Relaxed structures from a DFT study of P substituting for Sc at the Σ3 (112)[1-10] symmetric tilt grain boundary in L12 Al3Sc

They can include metastable forms and reference structures, such as a clean host or a free molecule. Learned potentials proposed many of the starting structures, and made any amorphous part.

A periodic cell (Al180PSc59), relaxed in r2SCAN with the first 40 atoms held:
240
Lattice="11.5587 7.0782 0 -11.5587 7.0782 0 0 0 25.6101" pbc="T T T"
Sc 0 2.244 0.125
Sc 0 9.322 0.125
Al -7.167 4.613 0.354
Al -4.392 4.613 0.354
Al 4.392 4.613 0.354
Al 7.167 4.613 0.354
Al -1.486 4.699 0.416
Al 1.485 4.699 0.416
Al -1.486 11.777 0.416
Al 1.485 11.777 0.416
Sc -2.957 2.21 0.86
Sc 2.957 2.21 0.86
Al -5.78 9.195 0.866
Al 5.779 9.195 0.866
Sc -2.957 9.288 0.86
Sc 2.957 9.288 0.86
Al -10.169 7.025 1.826
Al -1.39 7.025 1.826
Al 1.39 7.025 1.826
Al 10.169 7.025 1.826
Al -7.186 6.944 1.862
Al -4.374 6.944 1.862
Al 4.373 6.943 1.862
Al 7.185 6.943 1.862
Al -5.78 4.835 23.697
Sc -2.883 4.805 23.654
Sc 2.883 4.805 23.654
Al 5.779 4.835 23.697
Sc -2.883 11.883 23.654
Sc 2.883 11.883 23.654
Al 0 4.733 23.753
Al 0 11.811 23.753
Al -9.997 7.127 24.718
Al -1.562 7.127 24.718
Al 1.562 7.127 24.718
Al 9.997 7.127 24.718
Al -7.208 7.172 24.718
Al -4.351 7.172 24.718
Al 4.351 7.172 24.718
Al 7.208 7.172 24.718
Al -2.9 4.567 2.745
Al 2.902 4.567 2.744
Al -2.9 11.644 2.744
Al 2.903 11.644 2.744
Sc -5.778 4.558 2.778
Sc 0.001 4.611 2.776
Sc 5.779 4.559 2.777
Sc 0.001 11.689 2.777
Al -1.423 2.214 3.41
Al 1.424 2.216 3.411
Al -1.422 9.293 3.412
Al 1.423 9.294 3.413
Al -7.221 9.274 3.47
Al -4.335 9.274 3.471
Al 4.337 9.273 3.47
Al 7.223 9.275 3.472
Al 0.001 14.052 4.35
Sc -8.672 6.956 4.354
Al -5.777 6.954 4.356
Sc -2.882 6.959 4.359
Al 0.001 6.974 4.351
Sc 2.884 6.959 4.357
Al 5.779 6.954 4.355
Sc 8.674 6.957 4.355
Al -7.221 4.602 5.23
Al -4.33 4.604 5.228
Al -1.441 4.614 5.223
Al 1.445 4.613 5.222
Al 4.334 4.603 5.228
Al 7.226 4.602 5.228
Al -1.444 11.689 5.221
Al 1.448 11.688 5.221
Al -2.881 2.241 5.981
Sc 0.001 2.246 5.973
Al 2.885 2.243 5.982
Sc -5.779 9.306 5.997
Al -2.88 9.32 5.987
Sc 0.001 9.323 5.979
Al 2.884 9.322 5.987
Sc 5.781 9.307 5.997
Al -7.224 6.94 6.861
Al -4.323 6.943 6.864
Al 4.326 6.943 6.863
Al 7.226 6.94 6.86
Al -10.114 6.951 6.863
Al -1.438 6.953 6.872
Al 1.443 6.952 6.871
Al 10.119 6.952 6.863
Al 0.002 11.681 7.746
Al -5.773 4.581 7.752
Sc -2.89 4.596 7.764
Al 0.003 4.602 7.755
Sc 2.895 4.596 7.762
Al 5.776 4.581 7.751
Sc -2.894 11.672 7.765
Sc 2.898 11.672 7.766
Al -1.437 2.22 8.458
Al 1.442 2.221 8.458
Al -7.229 9.284 8.463
Al -4.332 9.285 8.471
Al -1.433 9.307 8.479
Al 1.437 9.308 8.481
Al 4.335 9.285 8.469
Al 7.232 9.283 8.464
Sc 5.763 6.937 9.349
Al -8.644 6.935 9.375
Sc -5.761 6.937 9.351
Al -2.883 6.937 9.4
Al 2.887 6.936 9.4
Al 8.648 6.936 9.377
Sc 0.001 6.97 9.396
Sc 0.002 14.034 9.393
Al -1.447 4.682 10.448
Al 1.452 4.682 10.449
Al -1.494 11.762 10.374
Al 1.499 11.761 10.373
Al -4.325 4.65 10.484
Al 4.332 4.649 10.478
Al -7.185 4.662 10.499
Al 7.189 4.662 10.496
Sc -2.872 2.251 10.828
Sc 2.876 2.252 10.828
Sc -2.896 9.358 10.842
Sc 2.898 9.357 10.843
Al 0.002 2.316 10.887
Al -5.794 9.323 10.888
Al 5.795 9.324 10.888
Al 0.002 9.403 10.95
Al -9.986 7.014 11.898
Al -7.188 6.997 11.918
Al -4.297 6.984 11.925
Al -1.498 7.039 11.927
Al 1.5 7.038 11.927
Al 4.297 6.985 11.925
Al 7.191 6.996 11.915
Al 9.99 7.012 11.897
Sc 0.003 11.925 12.929
Al -4.406 9.534 13.15
Al -7.208 9.614 13.145
Al 7.212 9.611 13.147
Al -1.399 2.411 13.163
Al 1.404 2.415 13.165
Al -1.493 9.487 13.208
Al 1.496 9.485 13.21
Al 4.406 9.529 13.151
Al -5.693 4.987 13.641
Al 5.696 4.988 13.644
Sc -2.728 4.884 13.685
Sc 2.729 4.883 13.686
Sc -2.995 11.964 13.656
Sc 2.998 11.962 13.658
P 0.002 4.694 14.022
Al -10.171 7.141 14.614
Al 10.174 7.142 14.614
Al -7.162 7.24 14.646
Al 7.162 7.237 14.646
Al -4.337 7.216 14.666
Al -1.395 7.206 14.664
Al 1.393 7.203 14.664
Al 4.34 7.215 14.666
Al -2.886 2.506 15.532
Al 2.886 2.503 15.53
Al -2.907 9.605 15.546
Al 2.907 9.605 15.547
Sc 0 2.482 15.598
Sc -5.787 9.611 15.575
Sc 0 9.562 15.582
Sc 5.789 9.611 15.573
Al -1.425 11.954 16.197
Al 1.428 11.956 16.196
Al -7.204 4.894 16.271
Al -4.317 4.886 16.27
Al 4.316 4.885 16.271
Al 7.204 4.896 16.271
Al -1.449 4.845 16.351
Al 1.447 4.846 16.351
Al 0 0.107 17.146
Sc -8.671 7.198 17.149
Sc 8.671 7.199 17.148
Al -5.774 7.209 17.155
Sc -2.879 7.2 17.172
Al 0 7.19 17.167
Sc 2.878 7.199 17.171
Al 5.775 7.209 17.154
Al -1.447 2.459 18.044
Al 1.445 2.46 18.045
Al -1.446 9.55 18.029
Al 1.446 9.55 18.03
Al -7.234 9.559 18.027
Al -4.338 9.557 18.031
Al 4.336 9.557 18.029
Al 7.233 9.56 18.026
Al -2.891 4.835 18.822
Sc 0.001 4.828 18.82
Al 2.89 4.836 18.823
Sc -5.781 4.852 18.801
Sc 5.779 4.852 18.801
Al -2.884 11.916 18.785
Sc 0 11.912 18.774
Al 2.882 11.916 18.786
Al -10.117 7.194 19.674
Al -7.233 7.213 19.662
Al -4.33 7.214 19.667
Al -1.44 7.204 19.684
Al 1.44 7.203 19.684
Al 4.33 7.214 19.667
Al 7.231 7.213 19.661
Al 10.116 7.196 19.673
Sc -2.896 2.474 20.578
Al -0.001 2.46 20.565
Sc 2.893 2.475 20.578
Al 0 9.549 20.555
Al -5.779 9.573 20.557
Sc -2.894 9.556 20.567
Sc 2.893 9.556 20.568
Al 5.778 9.573 20.557
Al -1.434 4.838 21.296
Al 1.433 4.84 21.296
Al -7.232 4.868 21.275
Al -4.335 4.864 21.281
Al 4.335 4.864 21.282
Al 7.231 4.867 21.274
Al -1.433 11.919 21.282
Al 1.432 11.92 21.282
Sc -5.78 7.213 22.141
Sc 5.78 7.213 22.142
Sc -0.001 0.1 22.213
Al -8.657 7.205 22.192
Al -2.905 7.208 22.194
Sc 0 7.18 22.212
Al 2.904 7.208 22.193
Al 8.655 7.205 22.191
Al -1.496 2.384 23.185
Al 1.494 2.384 23.185
Al -1.496 9.464 23.181
Al 1.495 9.463 23.181
Al -7.199 9.496 23.296
Al -4.361 9.497 23.288
Al 4.358 9.496 23.292
Al 7.197 9.497 23.295

A periodic cell (Al180PSc59), relaxed in r2SCAN with the first 40 atoms held:
240
Lattice="11.5587 7.0782 0 -11.5587 7.0782 0 0 0 25.6101" pbc="T T T"
Sc 0 2.244 0.125
Sc 0 9.322 0.125
Al -7.167 4.613 0.354
Al -4.392 4.613 0.354
Al 4.392 4.613 0.354
Al 7.167 4.613 0.354
Al -1.486 4.699 0.416
Al 1.485 4.699 0.416
Al -1.486 11.777 0.416
Al 1.485 11.777 0.416
Sc -2.957 2.21 0.86
Sc 2.957 2.21 0.86
Al -5.78 9.195 0.866
Al 5.779 9.195 0.866
Sc -2.957 9.288 0.86
Sc 2.957 9.288 0.86
Al -10.169 7.025 1.826
Al -1.39 7.025 1.826
Al 1.39 7.025 1.826
Al 10.169 7.025 1.826
Al -7.186 6.944 1.862
Al -4.374 6.944 1.862
Al 4.373 6.943 1.862
Al 7.185 6.943 1.862
Al -5.78 4.835 23.697
Sc -2.883 4.805 23.654
Sc 2.883 4.805 23.654
Al 5.779 4.835 23.697
Sc -2.883 11.883 23.654
Sc 2.883 11.883 23.654
Al 0 4.733 23.753
Al 0 11.811 23.753
Al -9.997 7.127 24.718
Al -1.562 7.127 24.718
Al 1.562 7.127 24.718
Al 9.997 7.127 24.718
Al -7.208 7.172 24.718
Al -4.351 7.172 24.718
Al 4.351 7.172 24.718
Al 7.208 7.172 24.718
Al -2.899 4.57 2.746
Al 2.9 4.571 2.743
Al -2.898 11.649 2.737
Al 2.904 11.65 2.743
Sc -5.778 4.56 2.778
Sc 0.001 4.615 2.778
Sc 5.778 4.561 2.772
Sc 0.005 11.693 2.773
Al -1.421 2.219 3.409
Al 1.426 2.22 3.412
Al -1.42 9.295 3.404
Al 1.426 9.298 3.408
Al -7.222 9.277 3.469
Al -4.335 9.276 3.467
Al 4.336 9.277 3.472
Al 7.223 9.278 3.471
Al 0.001 6.979 4.349
Al 0.006 14.06 4.347
Sc -8.669 6.965 4.357
Al -5.777 6.958 4.356
Sc -2.883 6.962 4.358
Sc 2.883 6.964 4.356
Al 5.778 6.96 4.35
Sc 8.679 6.964 4.351
Al -7.221 4.609 5.232
Al -4.331 4.608 5.231
Al -1.444 4.617 5.225
Al 1.444 4.619 5.224
Al 4.33 4.606 5.219
Al 7.224 4.607 5.203
Al -1.434 11.697 5.199
Al 1.458 11.694 5.213
Al -2.88 2.252 5.985
Sc 0.003 2.254 5.98
Al 2.886 2.251 5.991
Sc -5.774 9.311 5.996
Al -2.877 9.319 5.974
Sc 0.003 9.329 5.971
Al 2.885 9.328 5.99
Sc 5.78 9.313 6.001
Al 7.232 6.956 6.845
Al -4.328 6.946 6.862
Al 4.325 6.949 6.859
Al -10.108 6.965 6.865
Al -7.227 6.951 6.867
Al -1.437 6.958 6.871
Al 1.441 6.96 6.872
Al 10.13 6.971 6.852
Al 5.776 4.599 7.695
Sc -2.878 11.683 7.684
Al 0.023 11.698 7.7
Al -5.777 4.586 7.761
Sc -2.895 4.605 7.773
Al 0 4.611 7.754
Sc 2.895 4.603 7.767
Sc 2.901 11.681 7.771
Al -1.434 2.238 8.48
Al 1.441 2.242 8.485
Al -7.214 9.302 8.485
Al -4.318 9.301 8.469
Al -1.423 9.319 8.467
Al 1.433 9.317 8.482
Al 4.329 9.288 8.474
Al 7.228 9.285 8.473
Sc -5.778 6.946 9.347
Sc 5.783 6.934 9.339
Al -8.651 6.947 9.393
Al 2.905 6.946 9.386
Al 8.664 6.935 9.355
Al -2.905 6.96 9.398
Sc -0.003 6.968 9.41
Sc 0.013 14.055 9.39
Al 7.194 4.624 10.21
Al -1.405 11.733 10.171
Al -1.501 4.679 10.395
Al 1.491 4.683 10.371
Al 1.491 11.76 10.404
Al 4.367 4.647 10.51
Al -7.197 4.652 10.494
Al -4.355 4.66 10.515
Sc -2.899 2.236 10.855
Al -0.006 2.344 10.946
Sc 2.895 2.266 10.864
Al -5.748 9.321 10.91
Sc 2.885 9.339 10.853
Al 5.775 9.312 10.895
Sc -2.859 9.384 10.854
Al 0.004 9.4 10.957
Al 7.233 6.887 11.91
Al -10.024 7.008 11.931
Al -7.209 6.988 11.925
Al -4.347 6.997 11.93
Al -1.576 7 11.915
Al 1.557 7.04 11.923
Al 4.358 6.967 11.937
Al 10.048 7.093 11.886
P -2.906 11.741 12.334
Sc 0.011 4.837 12.933
Sc -0.239 11.897 12.932
Al -7.108 9.601 13.15
Al -1.481 2.397 13.228
Al 1.479 2.365 13.229
Al 1.46 9.495 13.229
Al 4.383 9.548 13.166
Al 7.161 9.503 13.17
Al -4.298 9.676 13.211
Al -1.499 9.379 13.274
Sc -2.969 4.864 13.662
Sc 2.967 4.882 13.676
Al -5.791 4.957 13.683
Sc 2.925 11.96 13.662
Al 5.858 5.011 13.807
Al -10.231 7.122 14.631
Al 1.392 7.145 14.636
Al 10.116 7.136 14.627
Al -1.378 7.087 14.659
Al -7.181 7.233 14.66
Al -4.363 7.23 14.666
Al 4.382 7.226 14.68
Al 7.216 7.195 14.69
Al 2.913 2.52 15.547
Al -2.901 2.498 15.551
Sc 0.007 2.48 15.59
Sc 0.002 9.521 15.61
Sc -5.768 9.603 15.601
Al -2.885 9.596 15.568
Al 2.89 9.594 15.555
Sc 5.77 9.604 15.592
Al -1.431 4.848 16.229
Al 1.428 4.867 16.226
Al -1.446 11.935 16.165
Al 1.398 11.932 16.215
Al -7.229 4.883 16.272
Al -4.347 4.883 16.274
Al 4.34 4.88 16.3
Al 7.269 4.879 16.254
Sc -8.686 7.192 17.145
Al -0.012 0.096 17.152
Al -5.78 7.196 17.156
Sc -2.884 7.186 17.172
Al 0.001 7.166 17.172
Sc 2.885 7.195 17.169
Al 5.787 7.195 17.165
Sc 8.677 7.2 17.184
Al -1.442 2.459 18.031
Al 1.45 2.461 18.03
Al -4.335 9.546 18.043
Al -1.441 9.535 18.039
Al 1.443 9.538 18.039
Al 7.222 9.549 18.038
Al -7.226 9.55 18.04
Al 4.329 9.551 18.039
Sc -5.781 4.845 18.806
Al -2.884 4.826 18.797
Sc 0 4.82 18.788
Al 2.881 4.827 18.8
Sc 5.779 4.843 18.817
Al -2.879 11.905 18.793
Sc 0.001 11.902 18.79
Al 2.879 11.909 18.792
Al -10.12 7.193 19.673
Al -7.235 7.205 19.663
Al -4.329 7.205 19.67
Al -1.439 7.192 19.682
Al 1.439 7.191 19.682
Al 4.326 7.207 19.672
Al 7.228 7.206 19.671
Al 10.122 7.191 19.68
Sc -2.894 2.471 20.572
Al 0.002 2.461 20.558
Sc 2.894 2.472 20.575
Al -0.001 9.54 20.561
Al -5.78 9.565 20.563
Sc -2.895 9.551 20.566
Sc 2.89 9.553 20.574
Al 5.778 9.569 20.562
Al -1.433 4.836 21.287
Al 1.432 4.837 21.286
Al -7.232 4.863 21.277
Al -4.33 4.862 21.277
Al 4.33 4.861 21.282
Al 7.231 4.861 21.28
Al -1.433 11.914 21.286
Al 1.431 11.918 21.285
Sc -5.781 7.207 22.144
Sc 5.78 7.209 22.145
Sc 0 0.099 22.214
Al -8.657 7.205 22.192
Al -2.904 7.205 22.19
Sc 0.001 7.176 22.217
Al 2.903 7.205 22.193
Al 8.655 7.204 22.192
Al -1.495 2.384 23.181
Al 1.493 2.383 23.182
Al -1.495 9.463 23.178
Al 1.493 9.463 23.182
Al -7.2 9.496 23.291
Al -4.36 9.496 23.284
Al 4.357 9.495 23.298
Al 7.199 9.496 23.292

A periodic cell (Al180PSc59), relaxed in r2SCAN with the first 40 atoms held:
240
Lattice="11.5587 7.0782 0 -11.5587 7.0782 0 0 0 25.6101" pbc="T T T"
Sc 0 2.244 0.125
Sc 0 9.322 0.125
Al -7.167 4.613 0.354
Al -4.392 4.613 0.354
Al 4.392 4.613 0.354
Al 7.167 4.613 0.354
Al -1.486 4.699 0.416
Al 1.485 4.699 0.416
Al -1.486 11.777 0.416
Al 1.485 11.777 0.416
Sc -2.957 2.21 0.86
Sc 2.957 2.21 0.86
Al -5.78 9.195 0.866
Al 5.779 9.195 0.866
Sc -2.957 9.288 0.86
Sc 2.957 9.288 0.86
Al -10.169 7.025 1.826
Al -1.39 7.025 1.826
Al 1.39 7.025 1.826
Al 10.169 7.025 1.826
Al -7.186 6.944 1.862
Al -4.374 6.944 1.862
Al 4.373 6.943 1.862
Al 7.185 6.943 1.862
Al -5.78 4.835 23.697
Sc -2.883 4.805 23.654
Sc 2.883 4.805 23.654
Al 5.779 4.835 23.697
Sc -2.883 11.883 23.654
Sc 2.883 11.883 23.654
Al 0 4.733 23.753
Al 0 11.811 23.753
Al -9.997 7.127 24.718
Al -1.562 7.127 24.718
Al 1.562 7.127 24.718
Al 9.997 7.127 24.718
Al -7.208 7.172 24.718
Al -4.351 7.172 24.718
Al 4.351 7.172 24.718
Al 7.208 7.172 24.718
Al -2.898 4.568 2.749
Al 2.901 4.563 2.742
Al -2.898 11.646 2.728
Al 2.909 11.642 2.738
Sc -5.775 4.554 2.775
Sc 0.002 4.608 2.776
Sc 5.778 4.553 2.768
Sc 0.009 11.685 2.766
Al -1.421 2.214 3.411
Al 1.427 2.215 3.413
Al -1.418 9.287 3.404
Al 1.431 9.29 3.408
Al -7.221 9.271 3.469
Al -4.333 9.27 3.468
Al 4.341 9.268 3.471
Al 7.228 9.273 3.474
Al 5.778 6.949 4.347
Sc -8.663 6.957 4.349
Al 0.004 6.969 4.348
Al 0.011 14.051 4.342
Al -5.773 6.949 4.353
Sc -2.879 6.958 4.377
Sc 2.885 6.954 4.354
Sc 8.681 6.953 4.355
Al -7.216 4.593 5.228
Al -4.326 4.599 5.233
Al -1.441 4.611 5.229
Al 1.45 4.606 5.223
Al 4.33 4.592 5.217
Al 7.223 4.589 5.188
Al -1.43 11.676 5.178
Al 1.469 11.678 5.198
Al -2.877 2.244 5.987
Sc 0.001 2.243 5.978
Al 2.887 2.24 5.986
Sc -5.773 9.295 5.994
Al -2.872 9.304 5.994
Sc 0.011 9.312 5.963
Al 2.892 9.31 5.99
Sc 5.788 9.296 5.999
Al 7.232 6.944 6.848
Al -7.224 6.934 6.857
Al -4.318 6.944 6.878
Al 1.447 6.944 6.869
Al 4.333 6.928 6.86
Al -10.1 6.953 6.856
Al -1.436 6.958 6.892
Al 10.135 6.963 6.85
Sc -2.877 11.681 7.613
Al 0.034 11.684 7.645
Al 5.79 4.568 7.687
Al -5.77 4.562 7.754
Sc -2.892 4.599 7.786
Al 0.003 4.595 7.755
Sc 2.913 4.581 7.783
Sc 2.904 11.657 7.768
Al -1.433 2.221 8.482
Al 1.435 2.226 8.472
Al -7.21 9.273 8.474
Al -4.27 9.297 8.549
Al -1.469 9.31 8.54
Al 1.432 9.294 8.476
Al 4.343 9.264 8.469
Al 7.233 9.261 8.476
Sc -5.79 6.907 9.317
Sc 5.79 6.894 9.349
Al -8.653 6.928 9.38
Sc 0.016 6.938 9.391
Al 2.916 6.926 9.39
Al 8.67 6.874 9.384
Sc 0.017 14.039 9.396
Al -2.906 7.037 9.457
Al -1.327 11.634 10.007
Al 7.215 4.497 10.157
Al -1.504 4.69 10.397
Al 1.494 4.676 10.384
Al 1.506 11.732 10.368
Al -7.185 4.64 10.505
Al -4.356 4.645 10.492
Al 4.398 4.61 10.567
Sc -2.894 2.238 10.85
Sc 2.861 2.248 10.841
Sc 2.91 9.324 10.842
Al -0.014 2.334 10.946
Al -5.747 9.246 10.873
Al -0.025 9.326 10.926
Al 5.788 9.28 10.895
P -2.665 11 11.846
Al 7.202 6.888 11.931
Al -10.027 7.012 11.915
Al -7.231 6.994 11.909
Al -4.356 7.001 11.901
Al -1.567 7.043 11.884
Al 1.569 7.034 11.915
Al 4.354 6.973 11.936
Al 10.006 7.066 11.928
Sc -0.12 11.872 12.805
Sc 0.004 4.837 12.94
Al -7.137 9.616 13.103
Al -4.331 9.559 13.062
Al -1.493 2.394 13.224
Al 1.48 2.38 13.218
Al -1.463 9.369 13.185
Al 1.461 9.5 13.196
Al 7.164 9.536 13.161
Al 4.387 9.567 13.155
Sc -2.966 4.878 13.645
Sc 2.945 4.882 13.683
Al -5.788 4.978 13.651
Sc 2.924 11.955 13.659
Al 5.75 5.009 13.765
Sc -2.995 12.019 14.039
Al -10.174 7.142 14.63
Al -1.41 7.122 14.627
Al -4.354 7.245 14.64
Al 1.36 7.164 14.624
Al -7.17 7.255 14.642
Al 4.342 7.248 14.686
Al 10.181 7.163 14.662
Al 7.143 7.27 14.715
Al 2.904 2.529 15.542
Al 2.885 9.609 15.545
Al -2.908 2.533 15.557
Sc -0.003 2.475 15.585
Sc -5.76 9.642 15.559
Al -2.893 9.566 15.551
Sc -0.012 9.577 15.585
Sc 5.769 9.622 15.587
Al -1.437 4.867 16.22
Al 1.409 4.879 16.218
Al 1.431 11.953 16.246
Al -7.222 4.905 16.267
Al -4.339 4.902 16.268
Al 4.307 4.895 16.308
Al -1.408 11.949 16.343
Al 7.175 4.894 16.415
Al 0.005 0.119 17.183
Sc -8.667 7.213 17.153
Al -5.777 7.223 17.151
Sc -2.889 7.212 17.158
Al -0.014 7.197 17.164
Sc 2.858 7.216 17.17
Al 5.755 7.225 17.195
Sc 8.668 7.208 17.178
Al -1.449 2.474 18.031
Al 1.445 2.474 18.029
Al -1.444 9.55 18.048
Al -7.229 9.564 18.033
Al 1.438 9.555 18.041
Al 4.319 9.569 18.038
Al 7.219 9.566 18.038
Al -4.348 9.561 18.05
Al -2.887 4.841 18.791
Sc -0.006 4.836 18.786
Al 2.868 4.842 18.802
Sc -5.781 4.86 18.803
Sc 5.756 4.86 18.843
Al -2.887 11.923 18.837
Sc 0.007 11.917 18.816
Al 2.883 11.924 18.795
Al -10.117 7.21 19.682
Al -7.231 7.222 19.663
Al -4.332 7.218 19.668
Al -1.445 7.205 19.68
Al 1.429 7.206 19.681
Al 4.314 7.225 19.677
Al 7.224 7.222 19.681
Al 10.118 7.209 19.689
Sc -2.897 2.483 20.575
Al -0.002 2.474 20.561
Sc 2.89 2.483 20.577
Al -0.004 9.548 20.564
Al -5.785 9.573 20.563
Sc -2.9 9.556 20.589
Sc 2.889 9.563 20.581
Al 5.774 9.582 20.564
Al -1.436 4.847 21.284
Al 1.425 4.845 21.287
Al -7.228 4.872 21.279
Al -4.33 4.873 21.275
Al 4.322 4.871 21.288
Al 7.226 4.87 21.289
Al -1.435 11.924 21.296
Al 1.432 11.927 21.291
Sc -5.781 7.215 22.144
Sc 5.775 7.217 22.149
Sc 0 0.107 22.218
Al -8.656 7.211 22.196
Al -2.906 7.207 22.193
Sc -0.004 7.183 22.216
Al 2.899 7.211 22.198
Al 8.653 7.212 22.198
Al -1.496 2.387 23.185
Al 1.492 2.387 23.185
Al -1.5 9.463 23.19
Al 1.494 9.464 23.188
Al -7.204 9.497 23.3
Al -4.362 9.497 23.299
Al 4.357 9.498 23.301
Al 7.198 9.499 23.296
